Relaxed surfaces of CdY2Se4 (Imma)

Miller indices refer to the conventional cell with roughly a = 8.1 Å, b = 8.1 Å, c = 11.4 Å. A slab's termination, or an adsorbate's site, needn't be the most stable one. Unless it was free, the lattice is the bulk crystal's, which may come from another functional.

A (001) slab (4 Cd, 16 Se and 8 Y atoms), relaxed in r2SCAN+rVV10 with the first 14 atoms held:
28
Lattice="8.1807 0 0 0 8.214 0 0 0 23.7588" pbc="T T F"
Se 0 4.167 10.465
Se 4.09 4.167 10.546
Y 2.045 6.161 10.506
Y 6.136 6.161 10.506
Se 0 8.154 10.465
Se 4.09 8.154 10.546
Se 2.009 2.054 13.213
Se 6.172 2.054 13.213
Y 0 0 13.287
Cd 4.09 0 13.287
Y 0 4.107 13.287
Cd 4.09 4.107 13.287
Se 2.009 6.161 13.362
Se 6.172 6.161 13.362
Se 2.129 2.054 7.242
Se 6.051 2.054 7.242
Se 2.412 6.161 7.454
Se 5.769 6.161 7.454
Y 4.09 0.218 7.88
Y 4.09 3.889 7.88
Cd 0 6.161 7.912
Cd 0 2.054 8.805
Se 4.09 0.079 15.94
Se 4.09 4.028 15.94
Se 0 0.131 16.007
Y 2.08 2.054 15.981
Y 6.101 2.054 15.981
Se 0 3.976 16.007

A (013) slab (16 Cd, 64 Se and 32 Y atoms), relaxed in r2SCAN+rVV10 with the first 48 atoms held:
112
Lattice="8.1807 0 0 0 27.037 0 0 0 28.8195" pbc="T T F"
Se 2.082 6.48 11.943
Se 6.099 6.48 11.943
Se 4.09 13.17 11.937
Se 2.009 19.998 11.943
Se 6.172 19.998 11.943
Se 0 26.689 11.937
Cd 0 4.578 12.72
Y 4.09 4.578 12.72
Y 2.045 11.337 12.72
Y 6.136 11.337 12.72
Y 0 18.096 12.72
Cd 4.09 18.096 12.72
Y 2.045 24.855 12.72
Y 6.136 24.855 12.72
Se 2.082 2.675 13.497
Se 6.099 2.675 13.497
Se 0 9.504 13.503
Se 2.009 16.194 13.497
Se 6.172 16.194 13.497
Se 4.09 23.022 13.503
Se 4.09 9.537 13.577
Se 0 23.055 13.577
Cd 0 0.834 14.41
Y 4.09 0.834 14.41
Y 0 14.353 14.41
Cd 4.09 14.353 14.41
Se 0 5.651 15.243
Se 4.09 19.169 15.243
Se 4.09 5.684 15.316
Se 2.009 12.512 15.323
Se 6.172 12.512 15.323
Se 0 19.202 15.316
Se 2.082 26.031 15.323
Se 6.099 26.031 15.323
Y 2.045 3.851 16.1
Y 6.136 3.851 16.1
Y 0 10.61 16.1
Cd 4.09 10.61 16.1
Y 2.045 17.369 16.1
Y 6.136 17.369 16.1
Cd 0 24.128 16.1
Y 4.09 24.128 16.1
Se 0 2.017 16.883
Se 2.009 8.708 16.877
Se 6.172 8.708 16.877
Se 4.09 15.536 16.883
Se 2.082 22.226 16.877
Se 6.099 22.226 16.877
Se 1.915 13.389 8.098
Se 6.266 13.389 8.098
Se 1.868 0.097 8.305
Se 6.313 0.097 8.305
Se 0 7.226 8.443
Se 4.09 20.627 8.429
Se 4.09 7.247 8.45
Se 0 20.527 8.534
Cd 0 11.678 8.804
Y 0 25.068 9.056
Y 2.09 5.608 9.312
Y 6.09 5.608 9.312
Y 4.09 12.316 9.349
Y 2.145 18.906 9.397
Y 6.036 18.906 9.397
Cd 4.09 0.797 9.538
Cd 0 14.603 9.536
Y 0 1.318 9.763
Se 4.09 3.583 9.936
Se 0 17.106 10.038
Se 0 3.926 10.124
Se 2.094 10.166 10.129
Se 6.086 10.166 10.129
Se 4.09 17.059 10.229
Se 2.011 23.629 10.162
Se 6.17 23.629 10.162
Cd 4.09 21.797 10.831
Cd 0 8.339 10.902
Y 4.09 8.394 11.027
Y 0 21.775 11.012
Se 0 13.116 11.894
Se 4.09 26.666 11.913
Se 4.09 2.072 16.925
Se 0 15.558 16.906
Y 0 6.793 17.792
Y 4.09 20.449 17.808
Cd 4.09 6.848 17.917
Cd 0 20.427 17.988
Se 0 25.165 18.59
Se 1.996 5.021 18.69
Se 6.185 5.021 18.69
Se 4.09 11.261 18.696
Se 2.08 18.596 18.657
Se 6.101 18.596 18.657
Se 4.09 25.119 18.782
Se 0 11.604 18.884
Y 4.09 13.87 19.057
Cd 4.09 0.584 19.283
Cd 0 14.391 19.281
Y 1.946 23.318 19.423
Y 6.235 23.318 19.423
Y 0 2.871 19.47
Y 2 9.58 19.508
Y 6.181 9.58 19.508
Y 4.09 17.157 19.764
Cd 4.09 3.509 20.016
Se 4.09 21.698 20.285
Se 0 7.94 20.369
Se 4.09 7.962 20.376
Se 0 21.598 20.39
Se 2.223 15.091 20.515
Se 5.958 15.091 20.515
Se 2.176 1.799 20.721
Se 6.005 1.799 20.721
